Relaxed surfaces of Zn2Te3O8 (C2/c)

Miller indices refer to the conventional cell with roughly a = 12.7 Å, b = 5.2 Å, c = 11.8 Å, beta = 100.0°. A slab's termination, or an adsorbate's site, needn't be the most stable one. Unless it was free, the lattice is the bulk crystal's, which may come from another functional.

A (001) slab with H added as an adsorbate (1 H, 16 O, 6 Te and 4 Zn atoms, net moment 1 μB), relaxed in r2SCAN with the first 18 atoms held:
27
Lattice="5.1918 0 0 -2.5959 6.348 0 0 0 25.0477" pbc="T T F"
O -0.009 5.395 5.881
Te 0.919 3.817 6.073
O -0.556 3.179 7.07
O 0.608 0.79 7.201
Zn -1.409 5.297 7.333
O 2.018 4.263 7.539
Te 4.524 1.489 8.34
O -0.553 5.244 9.139
Zn 1.167 4.232 9.426
O 0.417 2.397 9.592
O 2.087 6.211 9.644
Te -1.525 5.722 10.692
O 2.705 4.059 10.803
O -0.109 4.282 11.745
Te -1.071 2.619 11.856
O 0.509 2.131 12.904
O 2.178 5.944 12.956
Zn 1.429 4.11 13.122
O 3.142 3.113 13.401
Te 0.768 0.386 14.174
O 0.577 4.198 14.982
Zn -1.241 3.435 15.162
O -0.476 1.439 15.292
O -2.066 5.336 15.49
H 4.533 0.932 16.094
O 2.697 2.948 16.594
Te 1.387 4.266 16.712

A (001) slab with H added as an adsorbate (1 H, 16 O, 6 Te and 4 Zn atoms, net moment 1 μB), relaxed in r2SCAN with the first 18 atoms held:
27
Lattice="5.1918 0 0 -2.5959 6.348 0 0 0 25.0477" pbc="T T F"
O -0.009 5.395 5.881
Te 0.919 3.817 6.073
O -0.556 3.179 7.07
O 0.608 0.79 7.201
Zn -1.409 5.297 7.333
O 2.018 4.263 7.539
Te 4.524 1.489 8.34
O -0.553 5.244 9.139
Zn 1.167 4.232 9.426
O 0.417 2.397 9.592
O 2.087 6.211 9.644
Te -1.525 5.722 10.692
O 2.705 4.059 10.803
O -0.109 4.282 11.745
Te -1.071 2.619 11.856
O 0.509 2.131 12.904
O 2.178 5.944 12.956
Zn 1.429 4.11 13.122
O 3.166 3.135 13.427
Te 0.807 0.287 14.23
Zn -1.01 2.98 15.054
O 0.678 4.102 15.086
O -0.295 1.222 15.467
H 4.358 0.196 16.53
O 3.161 3.748 16.507
Te 1.378 4.075 16.84
O 1.387 5.92 17.237

A (001) slab (16 O, 6 Te and 4 Zn atoms), relaxed in r2SCAN with the first 18 atoms held:
26
Lattice="5.1918 0 0 -2.5959 6.348 0 0 0 25.0477" pbc="T T F"
O -0.009 5.395 5.881
Te 0.919 3.817 6.073
O -0.556 3.179 7.07
O 0.608 0.79 7.201
Zn -1.409 5.297 7.333
O 2.018 4.263 7.539
Te 4.524 1.489 8.34
O -0.553 5.244 9.139
Zn 1.167 4.232 9.426
O 0.417 2.397 9.592
O 2.087 6.211 9.644
Te -1.525 5.722 10.692
O 2.705 4.059 10.803
O -0.109 4.282 11.745
Te -1.071 2.619 11.856
O 0.509 2.131 12.904
O 2.178 5.944 12.956
Zn 1.429 4.11 13.122
O 3.149 3.101 13.409
Te 0.667 0.504 14.208
O 0.572 4.087 15.007
Zn -1.188 3.047 15.214
O 4.581 1.204 15.346
O -2.041 5.163 15.481
Te 1.673 4.524 16.474
O 2.598 2.943 16.659

A (001) slab (16 O, 6 Te and 4 Zn atoms), relaxed in HSE06+D4 with the first 18 atoms held:
26
Lattice="5.1918 0 0 -2.5959 6.348 0 0 0 25.0477" pbc="T T F"
O -0.009 5.395 5.881
Te 0.919 3.817 6.073
O -0.556 3.179 7.07
O 0.608 0.79 7.201
Zn -1.409 5.297 7.333
O 2.018 4.263 7.539
Te 4.524 1.489 8.34
O -0.553 5.244 9.139
Zn 1.167 4.232 9.426
O 0.417 2.397 9.592
O 2.087 6.211 9.644
Te -1.525 5.722 10.692
O 2.705 4.059 10.803
O -0.109 4.282 11.745
Te -1.071 2.619 11.856
O 0.509 2.131 12.904
O 2.178 5.944 12.956
Zn 1.429 4.11 13.122
O 3.149 3.084 13.392
Te 0.67 0.504 14.183
O 0.581 4.091 15.005
Zn -1.181 3.037 15.197
O 4.599 1.196 15.324
O -2.04 5.173 15.442
Te 1.691 4.545 16.441
O 2.604 2.972 16.645

A (001) slab with H added as an adsorbate (1 H, 16 O, 6 Te and 4 Zn atoms, net moment 1 μB), relaxed in HSE06+D4 with the first 18 atoms held:
27
Lattice="5.1918 0 0 -2.5959 6.348 0 0 0 25.0477" pbc="T T F"
O -0.009 5.395 5.881
Te 0.919 3.817 6.073
O -0.556 3.179 7.07
O 0.608 0.79 7.201
Zn -1.409 5.297 7.333
O 2.018 4.263 7.539
Te 4.524 1.489 8.34
O -0.553 5.244 9.139
Zn 1.167 4.232 9.426
O 0.417 2.397 9.592
O 2.087 6.211 9.644
Te -1.525 5.722 10.692
O 2.705 4.059 10.803
O -0.109 4.282 11.745
Te -1.071 2.619 11.856
O 0.509 2.131 12.904
O 2.178 5.944 12.956
Zn 1.429 4.11 13.122
O 3.14 3.103 13.382
Te 0.764 0.389 14.153
O 0.58 4.211 14.977
Zn -1.235 3.436 15.137
O -0.459 1.432 15.272
O -2.072 5.343 15.458
H 4.543 0.923 16.067
O 2.696 2.971 16.573
Te 1.407 4.294 16.68
